Relaxed structures: Na2CdGeSe4

One point defect at a time was put into Na2CdGeSe4: Na vacancy (site 1 of 2); Na-on-Cd antisite. The perfect cell has 32 atoms. Its lattice was held, and the atoms relaxed.

Na2CdGeSe4 (I-4), relaxed in PBEsol:
{"group": "I-4", "cell": {"a": 6.748, "c": 9.862}, "sites": [["Cd", "2b", 0, 0, 0.5], ["Ge", "2c", 0, 0.5, 0.25], ["Na", "2a", 0, 0, 0], ["Na", "2d", 0, 0.5, 0.75], ["Se", "8g", 0.2001, 0.2767, 0.374]]}

A neutral Na vacancy (site 1 of 2) in Na2CdGeSe4 (I-4), 32-atom cell, spin-polarized, relaxed in PBEsol:
{"group": "P-4", "cell": {"a": 9.544, "c": 9.862}, "sites": [["Cd", "1b", 0, 0, 0.5], ["Cd", "1d", 0.5, 0.5, 0.5], ["Cd", "2g", 0, 0.5, 0.9903], ["Ge", "4h", 0.2546, 0.26, 0.7571], ["Na", "1c", 0.5, 0.5, 0], ["Na", "2g", 0, 0.5, 0.5014], ["Na", "4h", 0.2075, 0.2247, 0.1974], ["Se", "4h", 0.0524, 0.7627, 0.3756], ["Se", "4h", 0.0624, 0.2463, 0.9089], ["Se", "4h", 0.2356, 0.5286, 0.1293], ["Se", "4h", 0.2643, 0.4794, 0.6454]]}

A neutral Na-on-Cd antisite in Na2CdGeSe4 (I-4), 32-atom cell, spin-polarized, relaxed in PBEsol:
{"group": "P-4", "cell": {"a": 9.544, "c": 9.862}, "sites": [["Cd", "1c", 0.5, 0.5, 0], ["Cd", "2g", 0, 0.5, 0.4777], ["Ge", "4h", 0.2557, 0.7274, 0.7529], ["Na", "1a", 0, 0, 0], ["Na", "1b", 0, 0, 0.5], ["Na", "1d", 0.5, 0.5, 0.5], ["Na", "2g", 0, 0.5, 0.1182], ["Na", "4h", 0.1989, 0.3196, 0.8503], ["Se", "4h", 0.044, 0.2587, 0.345], ["Se", "4h", 0.0936, 0.7286, 0.9312], ["Se", "4h", 0.2308, 0.5227, 0.6204], ["Se", "4h", 0.2833, 0.4856, 0.1564]]}
